Relaxed structures from a DFT study of interstitial H in a stack of monoclinic HfO2(001) between Ti3AlC(001) electrodes

They can include metastable forms and reference structures, such as a clean host or a free molecule. Learned potentials proposed many of the starting structures, and made any amorphous part.

A periodic cell (Al24C16HHf60O120Ti56, net moment 0.6 μB), relaxed in r2SCAN:
277
Lattice="11.465 0 0 0.1213 11.555 0 -0.1703 -0.0264 27.0617" pbc="T T T"
Al 5.266 0.04 0.006
Al 11.006 0.047 0.049
Ti 2.596 6.088 0.039
Al 8.373 8.845 0.014
Al 8.286 3.106 0.218
Al 5.437 5.804 0.213
Al 2.541 8.822 0.176
Ti 1.087 1.614 1.807
Ti 3.911 1.583 1.848
Ti 6.867 10.234 1.83
Ti 1.105 4.447 1.87
Ti 9.721 7.325 1.932
C 2.459 0.137 1.956
C 8.203 0.12 2.018
Ti 6.756 1.539 2.013
Ti 9.672 1.553 2.043
C 11.108 3.015 2.04
Ti 3.917 4.413 2.029
Ti 6.904 7.381 1.986
C 5.426 8.776 1.989
C 11.164 8.784 2.038
Ti 9.706 10.201 1.96
Ti 4.033 10.252 2.012
C 5.373 3.009 2.087
Ti 9.735 4.498 2.119
C 2.536 5.895 2.107
C 8.276 5.898 2.078
Ti 1.069 7.295 2.055
Ti 4.005 7.314 2.134
Ti 1.128 10.248 2.069
Ti 6.825 4.465 2.229
Al 11.116 0.272 4.014
Ti 8.104 0.031 4.096
Al 5.333 0.106 4.113
Ti 2.537 0.241 4.065
Al 2.506 3.003 4.125
Ti 11.226 3.083 4.139
Ti 11.066 8.692 4.139
Al 2.562 8.774 4.116
Al 8.292 8.777 4.127
Ti 5.529 8.853 4.1
Ti 5.278 2.905 4.173
Al 8.252 2.986 4.157
Ti 2.458 5.778 4.182
Al 5.403 5.892 4.175
Al 11.139 5.886 4.183
Ti 8.339 5.988 4.214
H 11.074 10.339 4.914
Ti 1.086 10.247 6.019
Ti 9.671 1.528 6.137
C 2.466 0.103 6.168
C 8.214 0.089 6.18
C 11.099 2.999 6.238
Ti 6.83 4.425 6.194
Ti 3.993 7.324 6.159
C 5.429 8.778 6.181
Ti 9.712 10.165 6.18
Ti 4.048 10.262 6.196
Ti 6.739 1.471 6.279
Ti 1.104 1.605 6.275
C 5.387 2.973 6.273
Ti 3.923 4.401 6.28
Ti 9.725 4.478 6.274
C 2.542 5.886 6.293
Ti 1.081 7.285 6.287
Ti 6.892 7.369 6.303
C 11.152 8.704 6.318
Ti 3.919 1.537 6.381
C 8.253 5.884 6.384
Ti 9.685 7.334 6.435
Ti 6.884 10.203 6.372
Ti 1.097 4.434 6.452
Al 2.559 8.879 8.024
Al 11.032 0.046 8.075
Al 8.27 2.91 8.066
Al 5.395 5.855 8.131
Al 5.3 0.064 8.346
Ti 8.286 0.165 8.287
Al 2.583 3.058 8.295
Al 11.093 5.839 8.278
Ti 5.365 8.609 8.265
Ti 2.379 11.537 8.267
Ti 11.097 2.753 8.375
Ti 5.343 3.179 8.351
Ti 2.644 6.156 8.438
Al 8.393 8.935 8.433
Ti 11.315 8.986 8.381
Ti 8.262 5.5 8.545
O 3.565 3.204 9.912
O 2.461 0.711 10.015
O 10.343 5.846 9.976
O 5.732 8.27 10.136
O 8.03 0.923 10.151
O 0.238 2.363 10.333
O 11.273 8.62 10.3
O 5.269 11.476 10.297
O 7.593 4.83 10.528
O 2.561 6.727 10.459
Hf 6.41 6.433 10.887
Hf 1.815 8.536 10.881
Hf 4.041 1.549 11.014
Hf 10.95 4.111 10.969
Hf 7.764 2.834 11.1
Hf 8.83 10.925 11.093
Hf 0.842 0.632 11.241
Hf 3.203 4.938 11.206
Hf 10.139 7.357 11.363
Hf 5.433 9.773 11.381
O 5.817 2.511 11.482
O 8.122 7.255 11.636
O 10.392 0.102 11.731
O 1.233 4.679 11.709
O 3.489 9.406 11.679
O 5.093 5.372 12.088
O 9.614 3.091 12.155
O 7.349 10.045 12.242
O 2.735 0.761 12.436
O 0.567 7.603 12.413
O 3.538 3.166 12.546
O 1.239 10.173 12.477
O 8.1 0.912 12.649
O 10.402 5.582 12.59
O 5.84 7.853 12.647
O 9.709 8.753 12.912
O 0.477 1.663 13.042
O 7.384 3.842 13.057
O 2.872 6.054 13.133
O 5.1 10.833 13.17
Hf 5.414 3.546 13.439
Hf 9.959 1.233 13.518
Hf 7.715 8.192 13.497
Hf 3.076 10.459 13.528
Hf 0.874 5.829 13.553
Hf 9.08 4.545 13.887
Hf 4.536 6.848 13.919
Hf 0.01 9.173 13.898
Hf 6.896 11.509 13.937
Hf 2.233 2.224 13.973
O 5.801 1.73 14.246
O 1.292 4.003 14.331
O 8.224 6.389 14.275
O 3.575 8.623 14.29
O 10.579 11.005 14.336
O 10.001 2.878 14.847
O 5.46 5.154 14.829
O 0.916 7.467 14.947
O 7.794 9.806 14.874
O 3.104 0.512 14.971
O 8.474 0.802 15.195
O 3.896 3.113 15.169
O 10.821 5.421 15.181
O 6.267 7.741 15.201
O 1.657 10.034 15.168
O 8.072 4.262 15.719
O 10.357 8.821 15.675
O 1.147 1.904 15.775
O 3.574 6.573 15.814
O 5.912 11.218 15.807
Hf 4.783 1.425 16.135
Hf 0.234 3.736 16.136
Hf 7.149 6.062 16.13
Hf 9.484 10.663 16.124
Hf 2.58 8.342 16.153
Hf 8.537 2.444 16.528
Hf 3.978 4.725 16.549
Hf 1.639 0.101 16.586
Hf 10.888 7.05 16.554
Hf 6.32 9.369 16.561
O 6.525 2.174 16.888
O 1.97 4.472 16.906
O 4.311 9.113 16.904
O 8.877 6.716 16.962
O 11.219 11.314 16.954
O 10.419 2.706 17.474
O 5.876 5.033 17.505
O 1.317 7.321 17.541
O 8.219 9.644 17.521
O 3.542 0.396 17.552
O 8.824 0.56 17.777
O 4.254 2.854 17.772
O 11.174 5.181 17.804
O 6.615 7.492 17.808
O 2.055 9.784 17.831
O 1.266 1.107 18.409
O 8.163 3.496 18.352
O 3.623 5.686 18.443
O 10.515 8.119 18.361
O 5.951 10.338 18.425
Hf 10.714 0.83 18.745
Hf 6.159 3.157 18.731
Hf 1.609 5.449 18.769
Hf 8.506 7.784 18.781
Hf 3.951 10.076 18.788
Hf 3.01 1.815 19.186
Hf 9.883 4.182 19.161
Hf 5.352 6.471 19.192
Hf 0.776 8.757 19.205
Hf 7.692 11.086 19.176
O 6.633 1.343 19.525
O 2.004 3.581 19.505
O 4.349 8.234 19.54
O 11.362 10.591 19.619
O 9.059 6.034 19.675
O 10.768 2.5 20.041
O 1.673 7.081 20.139
O 3.902 0.137 20.151
O 6.278 4.777 20.161
O 8.584 9.408 20.157
O 4.691 2.741 20.346
O 9.257 0.407 20.367
O 0.142 5.028 20.449
O 7.023 7.355 20.416
O 2.465 9.645 20.538
O 8.793 3.854 20.951
O 11.148 8.416 21.012
O 6.65 10.808 21.009
O 1.968 1.484 21.076
O 4.368 6.179 21.062
Hf 5.536 1.013 21.336
Hf 1.005 3.307 21.342
Hf 7.924 5.661 21.441
Hf 3.403 7.947 21.438
Hf 10.295 10.29 21.404
Hf 9.241 2.049 21.72
Hf 4.856 4.328 21.795
Hf 0.235 6.642 21.824
Hf 7.107 8.998 21.831
Hf 2.47 11.228 21.923
O 2.803 3.957 22.113
O 7.282 1.643 22.221
O 5.093 8.74 22.207
O 0.515 10.899 22.382
O 11.137 2.28 22.51
O 9.731 5.967 22.504
O 2.105 6.863 22.673
O 4.243 0.038 22.782
O 6.683 4.642 22.832
O 9.068 9.229 22.763
O 9.561 0.233 22.941
O 5.032 2.459 22.889
O 7.427 7.2 22.972
O 0.539 4.731 23.132
O 2.845 9.344 23.291
O 8.86 3.147 23.572
O 11.324 7.767 23.612
O 4.433 5.315 23.667
O 6.779 10.082 23.671
O 1.939 0.718 23.867
Hf 2.483 4.885 23.925
Hf -0.067 0.853 23.974
Hf 6.973 2.548 24.083
Hf 9.314 7.384 24.058
Hf 4.801 9.792 24.112
Hf 3.774 1.592 24.32
Hf 10.302 4.309 24.282
Hf 6.135 6.18 24.431
Hf 8.643 10.678 24.373
Hf 1.613 8.153 24.502
O 5.331 7.984 24.871
O 7.614 0.821 24.955
O 2.65 3.211 25.017
O 8.174 5.969 25.012
O 11.132 2.609 25.051
O 2.242 6.403 25.177
O 5.35 2.386 25.304
O 10.559 11.245 25.313
O 9.026 8.865 25.412
O 4.296 11.46 25.409
Al 2.411 3.049 26.941
Al 10.886 5.83 26.948
Ti 5.164 8.498 26.907
Ti 2.523 11.445 26.927
Ti 7.91 0.386 26.981
Ti 10.872 3.034 26.953
Ti 7.987 5.693 26.979
Ti 11.034 8.733 26.987
Ti 5.453 3.106 27.058

A periodic cell (Al24C16HHf60O120Ti56, net moment 0.6 μB), relaxed in r2SCAN:
277
Lattice="11.465 0 0 0.1213 11.555 0 -0.1703 -0.0264 27.0617" pbc="T T T"
Ti 5.628 3.134 -0.003
Ti 2.597 6.09 0.041
Al 8.374 8.836 0.008
Al 11.009 0.045 0.058
Al 8.289 3.111 0.223
Al 5.437 5.804 0.212
Al 2.539 8.824 0.18
Ti 1.089 1.603 1.829
Ti 6.864 10.262 1.787
C 8.217 0.197 1.938
Ti 3.907 1.581 1.852
Ti 1.105 4.452 1.88
Ti 9.736 7.3 1.928
C 2.459 0.124 1.961
Ti 6.737 1.539 2.033
C 11.117 3.011 2.048
Ti 3.916 4.417 2.028
Ti 6.916 7.376 1.968
C 5.449 8.783 1.994
C 11.155 8.789 2.016
Ti 4.042 10.247 2.008
Ti 9.671 10.185 1.974
Ti 9.695 1.55 2.065
C 5.368 3.015 2.087
Ti 9.734 4.484 2.134
C 2.54 5.902 2.11
C 8.281 5.888 2.086
Ti 1.076 7.304 2.057
Ti 4.02 7.318 2.133
Ti 1.111 10.252 2.076
Ti 6.823 4.465 2.232
H 8.155 9.962 3.091
Al 5.334 0.11 4.109
Al 11.069 0.128 4.087
Ti 2.528 0.225 4.068
Al 2.508 2.997 4.131
Ti 11.234 3.048 4.145
Ti 11.081 8.699 4.122
Al 2.576 8.77 4.113
Ti 5.543 8.858 4.107
Ti 8.229 11.499 4.075
Ti 5.274 2.916 4.175
Al 8.253 2.974 4.159
Ti 2.463 5.778 4.184
Al 5.408 5.894 4.185
Al 11.142 5.884 4.182
Ti 8.333 5.976 4.226
Al 8.323 8.668 4.262
Ti 1.129 10.224 6.046
Ti 9.674 1.519 6.129
C 2.475 0.104 6.163
C 8.213 0.1 6.17
C 11.103 2.985 6.244
Ti 6.841 4.418 6.205
Ti 3.991 7.328 6.167
C 5.441 8.765 6.191
C 11.159 8.76 6.235
Ti 9.712 10.173 6.196
Ti 4.069 10.264 6.197
Ti 6.733 1.463 6.268
Ti 1.104 1.59 6.28
C 5.39 2.975 6.273
Ti 3.928 4.406 6.286
Ti 9.735 4.469 6.277
C 2.542 5.888 6.292
Ti 1.072 7.285 6.289
Ti 6.894 7.346 6.337
Ti 3.921 1.54 6.386
C 8.269 5.875 6.403
Ti 9.709 7.328 6.448
Ti 6.893 10.196 6.38
Ti 1.102 4.426 6.45
Al 2.568 8.876 8.027
Al 11.041 0.034 8.082
Al 8.272 2.9 8.066
Al 5.396 5.846 8.145
Al 5.303 0.062 8.345
Ti 8.282 0.169 8.288
Al 2.587 3.057 8.296
Al 11.104 5.846 8.276
Ti 5.368 8.605 8.272
Ti 2.392 11.537 8.272
Ti 11.098 2.747 8.379
Ti 5.348 3.169 8.353
Ti 2.647 6.152 8.44
Al 8.41 8.938 8.442
Ti 11.325 8.958 8.355
Ti 8.284 5.474 8.564
O 3.566 3.201 9.915
O 2.463 0.708 10.02
O 10.327 5.843 9.968
O 5.743 8.27 10.141
O 8.033 0.918 10.152
O 0.24 2.366 10.337
O 11.284 8.608 10.28
O 5.27 11.478 10.298
O 7.597 4.827 10.538
O 2.564 6.727 10.46
Hf 6.411 6.43 10.891
Hf 1.818 8.535 10.878
Hf 4.042 1.549 11.019
Hf 10.946 4.114 10.967
Hf 7.766 2.83 11.103
Hf 8.83 10.919 11.096
Hf 0.841 0.634 11.242
Hf 3.203 4.937 11.206
Hf 10.138 7.362 11.354
Hf 5.432 9.774 11.381
O 5.818 2.512 11.482
O 8.122 7.254 11.638
O 10.391 0.102 11.73
O 1.23 4.683 11.706
O 3.489 9.406 11.681
O 5.093 5.371 12.092
O 9.616 3.091 12.156
O 7.345 10.046 12.244
O 2.734 0.763 12.439
O 0.562 7.606 12.41
O 3.537 3.166 12.548
O 1.239 10.174 12.475
O 8.098 0.914 12.65
O 10.399 5.585 12.585
O 5.84 7.852 12.648
O 9.708 8.763 12.9
O 0.476 1.663 13.044
O 7.384 3.839 13.06
O 2.871 6.056 13.132
O 5.098 10.835 13.169
Hf 5.414 3.547 13.44
Hf 9.958 1.235 13.518
Hf 0.872 5.831 13.55
Hf 7.716 8.193 13.496
Hf 3.075 10.459 13.528
Hf 9.081 4.547 13.886
Hf 4.535 6.849 13.92
Hf 0.009 9.174 13.895
Hf 6.895 11.509 13.937
Hf 2.232 2.225 13.974
O 5.799 1.729 14.246
O 1.29 4.004 14.329
O 8.224 6.39 14.275
O 3.575 8.624 14.29
O 10.578 11.006 14.335
O 10 2.879 14.847
O 5.46 5.155 14.83
O 0.915 7.468 14.944
O 7.794 9.807 14.874
O 3.103 0.512 14.972
O 8.473 0.803 15.195
O 3.896 3.114 15.169
O 10.82 5.422 15.179
O 6.267 7.741 15.201
O 1.655 10.035 15.166
O 8.073 4.264 15.719
O 10.354 8.82 15.67
O 1.146 1.905 15.776
O 3.573 6.573 15.814
O 5.912 11.219 15.808
Hf 4.782 1.425 16.135
Hf 0.233 3.737 16.134
Hf 7.148 6.062 16.13
Hf 9.483 10.663 16.123
Hf 2.579 8.342 16.152
Hf 8.536 2.444 16.528
Hf 3.977 4.725 16.549
Hf 1.638 0.101 16.586
Hf 10.887 7.051 16.551
Hf 6.319 9.369 16.56
O 6.525 2.176 16.886
O 1.969 4.472 16.905
O 4.31 9.114 16.903
O 8.877 6.717 16.962
O 11.218 11.313 16.953
O 10.419 2.706 17.474
O 5.875 5.033 17.505
O 1.316 7.321 17.54
O 8.219 9.644 17.52
O 3.541 0.396 17.552
O 8.823 0.56 17.776
O 4.253 2.854 17.771
O 11.172 5.181 17.803
O 6.614 7.492 17.807
O 2.054 9.784 17.829
O 1.265 1.106 18.408
O 8.163 3.495 18.352
O 3.622 5.686 18.442
O 10.514 8.12 18.359
O 5.951 10.336 18.426
Hf 10.713 0.83 18.744
Hf 6.158 3.157 18.729
Hf 1.608 5.449 18.768
Hf 8.506 7.784 18.779
Hf 3.95 10.075 18.787
Hf 3.009 1.815 19.185
Hf 9.884 4.181 19.161
Hf 5.352 6.471 19.191
Hf 0.775 8.757 19.203
Hf 7.691 11.085 19.174
O 6.629 1.341 19.521
O 2.004 3.581 19.505
O 4.347 8.233 19.539
O 11.361 10.59 19.618
O 9.058 6.033 19.673
O 10.768 2.499 20.043
O 1.673 7.081 20.138
O 3.901 0.136 20.15
O 6.278 4.777 20.161
O 8.583 9.407 20.156
O 4.69 2.741 20.345
O 9.255 0.407 20.365
O 0.141 5.028 20.448
O 7.022 7.354 20.414
O 2.464 9.644 20.536
O 8.794 3.854 20.951
O 11.147 8.415 21.01
O 6.652 10.809 21.01
O 1.966 1.483 21.076
O 4.368 6.179 21.06
Hf 5.535 1.012 21.334
Hf 1.006 3.307 21.342
Hf 7.924 5.66 21.44
Hf 3.402 7.946 21.436
Hf 10.294 10.288 21.401
Hf 9.241 2.049 21.718
Hf 4.856 4.328 21.793
Hf 0.235 6.642 21.824
Hf 7.105 8.996 21.828
Hf 2.469 11.227 21.922
O 2.804 3.954 22.113
O 7.28 1.651 22.214
O 5.092 8.74 22.205
O 0.513 10.896 22.381
O 11.134 2.285 22.515
O 9.731 5.965 22.503
O 2.106 6.863 22.673
O 4.242 0.039 22.78
O 6.683 4.639 22.832
O 9.067 9.224 22.761
O 9.561 0.23 22.937
O 5.031 2.46 22.888
O 7.426 7.197 22.968
O 0.543 4.73 23.129
O 2.844 9.344 23.289
O 8.86 3.146 23.574
O 11.325 7.764 23.612
O 4.433 5.315 23.665
O 6.779 10.075 23.67
O 1.936 0.72 23.865
Hf 2.484 4.887 23.926
Hf -0.071 0.849 23.973
Hf 6.968 2.557 24.077
Hf 9.313 7.379 24.056
Hf 4.798 9.794 24.109
Hf 3.769 1.597 24.317
Hf 10.314 4.294 24.28
Hf 6.131 6.183 24.431
Hf 8.642 10.672 24.367
Hf 1.613 8.154 24.503
O 7.604 0.82 24.932
O 5.326 7.986 24.87
O 2.648 3.214 25.02
O 8.161 5.986 25.023
O 11.137 2.599 25.059
O 2.245 6.404 25.177
O 5.347 2.385 25.305
O 10.544 11.259 25.321
O 9.049 8.864 25.416
O 4.286 11.463 25.404
Ti 7.909 0.405 26.943
Al 2.407 3.047 26.948
Al 10.888 5.821 26.944
Ti 5.163 8.504 26.906
Ti 2.513 11.444 26.925
Ti 10.868 3.028 26.963
Ti 7.989 5.693 26.982
Ti 11.024 8.735 26.978
Al 5.082 0.032 27.056

A periodic cell (Al24C16HHf60O120Ti56, net moment 0.5 μB), relaxed in r2SCAN:
277
Lattice="11.465 0 0 0.1213 11.555 0 -0.1703 -0.0264 27.0617" pbc="T T T"
Al 11.002 0.03 0.035
Ti 2.6 6.084 0.041
Al 8.293 3.085 0.206
Al 5.442 5.783 0.218
Al 2.543 8.811 0.184
Ti 1.089 1.591 1.787
Ti 6.852 10.2 1.784
Ti 3.906 1.576 1.856
Ti 1.112 4.434 1.887
Ti 9.726 7.305 1.927
Ti 9.695 10.159 1.903
C 2.462 0.118 1.967
C 8.189 0.08 1.965
Ti 6.727 1.497 1.969
C 11.123 3.007 2.023
Ti 3.928 4.404 2.046
Ti 6.91 7.365 1.981
C 5.421 8.753 1.987
C 11.167 8.771 2.018
Ti 4.041 10.242 2.012
Ti 9.665 1.537 2.08
C 5.376 2.993 2.092
Ti 9.747 4.496 2.104
C 2.539 5.883 2.108
C 8.277 5.882 2.08
Ti 1.072 7.286 2.069
Ti 4.002 7.302 2.136
Ti 1.112 10.251 2.062
Ti 6.857 4.418 2.227
H 9.631 10.114 3.926
Ti 8.15 0.029 4.045
Al 5.367 0.085 4.122
Al 11.148 0.135 4.098
Ti 2.533 0.243 4.072
Al 2.504 2.999 4.138
Ti 11.038 8.741 4.115
Al 2.559 8.783 4.117
Ti 5.514 8.839 4.091
C 9.631 1.485 4.153
Ti 5.316 2.863 4.177
Al 8.222 2.976 4.18
Ti 11.143 2.964 4.155
Ti 2.482 5.79 4.185
Al 5.43 5.876 4.179
Al 11.15 5.881 4.181
Ti 8.363 5.964 4.221
Al 8.229 8.734 4.155
Ti 1.103 10.265 6.058
C 2.487 0.113 6.17
Ti 9.689 1.515 6.192
Ti 6.88 4.396 6.211
Ti 4.003 7.34 6.162
C 5.466 8.795 6.182
C 11.116 8.828 6.223
Ti 4.072 10.266 6.206
Ti 1.148 1.626 6.325
C 5.452 2.935 6.264
C 11.11 2.998 6.287
Ti 3.953 4.389 6.261
Ti 9.761 4.51 6.31
C 2.552 5.904 6.288
Ti 1.05 7.318 6.264
Ti 6.894 7.359 6.326
Ti 9.595 10.225 6.291
Ti 6.795 1.367 6.368
Ti 3.97 1.518 6.396
Ti 1.115 4.443 6.441
C 8.272 5.891 6.398
Ti 9.68 7.385 6.422
Ti 6.934 10.217 6.426
Al 2.555 8.886 8.021
Al 11.037 0.058 8.114
Al 8.313 2.906 8.099
Al 5.404 5.832 8.131
Ti 2.277 0 8.278
Al 2.63 3.081 8.291
Ti 5.407 3.139 8.33
Al 11.112 5.894 8.269
Ti 5.368 8.599 8.27
Ti 11.287 8.965 8.342
Al 5.318 0.043 8.371
Ti 8.281 0.16 8.36
Ti 11.171 2.793 8.421
Ti 2.65 6.165 8.425
Al 8.384 8.928 8.476
Ti 8.298 5.512 8.563
O 3.546 3.209 9.93
O 2.464 0.679 10.042
O 10.317 5.87 9.957
O 5.697 8.248 10.145
O 8.009 0.912 10.204
O 11.3 8.633 10.27
O 5.264 11.494 10.31
O 0.271 2.408 10.363
O 7.597 4.826 10.533
O 2.561 6.732 10.451
Hf 6.409 6.427 10.894
Hf 1.823 8.539 10.874
Hf 4.03 1.559 11.027
Hf 10.925 4.146 10.977
Hf 7.763 2.822 11.119
Hf 8.84 10.901 11.112
Hf 3.189 4.944 11.212
Hf 0.833 0.658 11.255
Hf 10.124 7.397 11.336
Hf 5.433 9.778 11.372
O 5.807 2.523 11.488
O 10.39 0.124 11.742
O 1.213 4.711 11.71
O 8.111 7.244 11.657
O 3.486 9.416 11.68
O 5.082 5.377 12.09
O 9.612 3.103 12.168
O 7.332 10.05 12.25
O 0.55 7.621 12.403
O 2.727 0.782 12.453
O 1.236 10.187 12.471
O 3.526 3.183 12.556
O 10.381 5.61 12.582
O 8.094 0.925 12.673
O 5.834 7.859 12.653
O 9.697 8.8 12.877
O 0.47 1.677 13.059
O 7.376 3.85 13.065
O 2.86 6.072 13.13
O 5.09 10.844 13.163
Hf 5.406 3.554 13.443
Hf 9.951 1.244 13.53
Hf 0.858 5.845 13.547
Hf 7.706 8.2 13.498
Hf 3.071 10.469 13.525
Hf 9.072 4.56 13.889
Hf 4.527 6.858 13.92
Hf 11.467 9.188 13.889
Hf 6.885 11.515 13.938
Hf 2.226 2.238 13.983
O 5.788 1.736 14.248
O 1.283 4.019 14.331
O 8.22 6.402 14.286
O 3.568 8.633 14.291
O 10.575 11.015 14.341
O 5.451 5.164 14.831
O 9.992 2.891 14.854
O 0.906 7.481 14.941
O 7.786 9.814 14.876
O 3.096 0.519 14.977
O 8.469 0.808 15.205
O 3.889 3.121 15.174
O 10.81 5.433 15.177
O 6.257 7.748 15.203
O 1.647 10.043 15.164
O 8.062 4.27 15.721
O 10.339 8.821 15.659
O 1.139 1.915 15.783
O 3.563 6.58 15.814
O 5.901 11.223 15.809
Hf 4.773 1.43 16.136
Hf 0.223 3.746 16.134
Hf 7.139 6.069 16.132
Hf 2.57 8.349 16.149
Hf 9.475 10.668 16.123
Hf 8.529 2.451 16.529
Hf 3.97 4.733 16.55
Hf 10.878 7.06 16.548
Hf 1.632 0.107 16.585
Hf 6.311 9.375 16.559
O 6.517 2.179 16.888
O 1.962 4.478 16.905
O 4.302 9.117 16.904
O 8.87 6.72 16.964
O 11.211 11.315 16.954
O 10.412 2.711 17.476
O 5.867 5.036 17.507
O 1.307 7.325 17.538
O 8.21 9.646 17.52
O 3.534 0.398 17.555
O 8.816 0.562 17.778
O 4.245 2.857 17.772
O 11.164 5.185 17.8
O 6.606 7.495 17.809
O 2.046 9.787 17.828
O 1.258 1.107 18.41
O 8.155 3.499 18.353
O 3.613 5.689 18.444
O 10.506 8.127 18.355
O 5.942 10.339 18.425
Hf 10.706 0.83 18.742
Hf 6.15 3.158 18.729
Hf 1.6 5.45 18.766
Hf 8.499 7.784 18.778
Hf 3.943 10.075 18.785
Hf 3.003 1.816 19.184
Hf 9.878 4.182 19.159
Hf 5.345 6.471 19.191
Hf 0.769 8.757 19.2
Hf 7.685 11.086 19.172
O 6.623 1.341 19.521
O 1.996 3.582 19.503
O 4.341 8.233 19.539
O 11.356 10.59 19.616
O 9.053 6.034 19.674
O 10.76 2.5 20.041
O 1.667 7.08 20.137
O 3.892 0.135 20.151
O 6.271 4.776 20.162
O 8.576 9.407 20.152
O 4.684 2.74 20.344
O 9.249 0.405 20.362
O 0.134 5.027 20.445
O 7.015 7.352 20.413
O 2.456 9.642 20.535
O 8.785 3.851 20.948
O 11.14 8.412 21.006
O 6.643 10.804 21.006
O 1.96 1.483 21.076
O 4.361 6.176 21.062
Hf 5.528 1.008 21.331
Hf 0.998 3.305 21.339
Hf 7.915 5.656 21.436
Hf 3.393 7.942 21.435
Hf 10.287 10.285 21.395
Hf 9.233 2.046 21.713
Hf 4.849 4.324 21.793
Hf 0.229 6.64 21.82
Hf 7.097 8.993 21.824
Hf 2.463 11.225 21.918
O 2.797 3.952 22.11
O 7.275 1.642 22.213
O 5.084 8.733 22.204
O 0.507 10.894 22.377
O 11.128 2.277 22.508
O 9.726 5.958 22.498
O 2.098 6.856 22.672
O 4.236 0.031 22.779
O 6.677 4.633 22.832
O 9.06 9.218 22.751
O 9.552 0.225 22.928
O 5.024 2.451 22.885
O 7.419 7.19 22.969
O 0.535 4.724 23.125
O 2.836 9.337 23.291
O 8.855 3.136 23.57
O 11.318 7.76 23.609
O 4.428 5.307 23.668
O 6.768 10.071 23.663
O 1.931 0.714 23.862
Hf 2.477 4.878 23.924
Hf -0.076 0.843 23.962
Hf 9.309 7.369 24.048
Hf 6.965 2.542 24.076
Hf 4.79 9.782 24.107
Hf 3.766 1.585 24.315
Hf 10.302 4.294 24.274
Hf 6.13 6.172 24.428
Hf 8.632 10.664 24.354
Hf 1.608 8.144 24.504
O 7.595 0.805 24.935
O 5.33 7.976 24.868
O 11.138 2.599 25.046
O 2.647 3.206 25.018
O 8.169 5.957 25.013
O 2.245 6.395 25.176
O 5.342 2.383 25.298
O 10.536 11.247 25.304
O 9.004 8.851 25.391
O 4.289 11.453 25.402
Ti 7.902 0.368 26.946
Al 2.417 3.042 26.943
Ti 10.882 3.027 26.942
Al 10.893 5.82 26.938
Ti 5.152 8.478 26.902
Ti 2.503 11.434 26.929
Ti 7.999 5.674 26.979
Ti 11.046 8.718 26.977
Al 5.079 0 27.057
Ti 5.45 3.085 27.058
Al 8.197 8.778 27.052
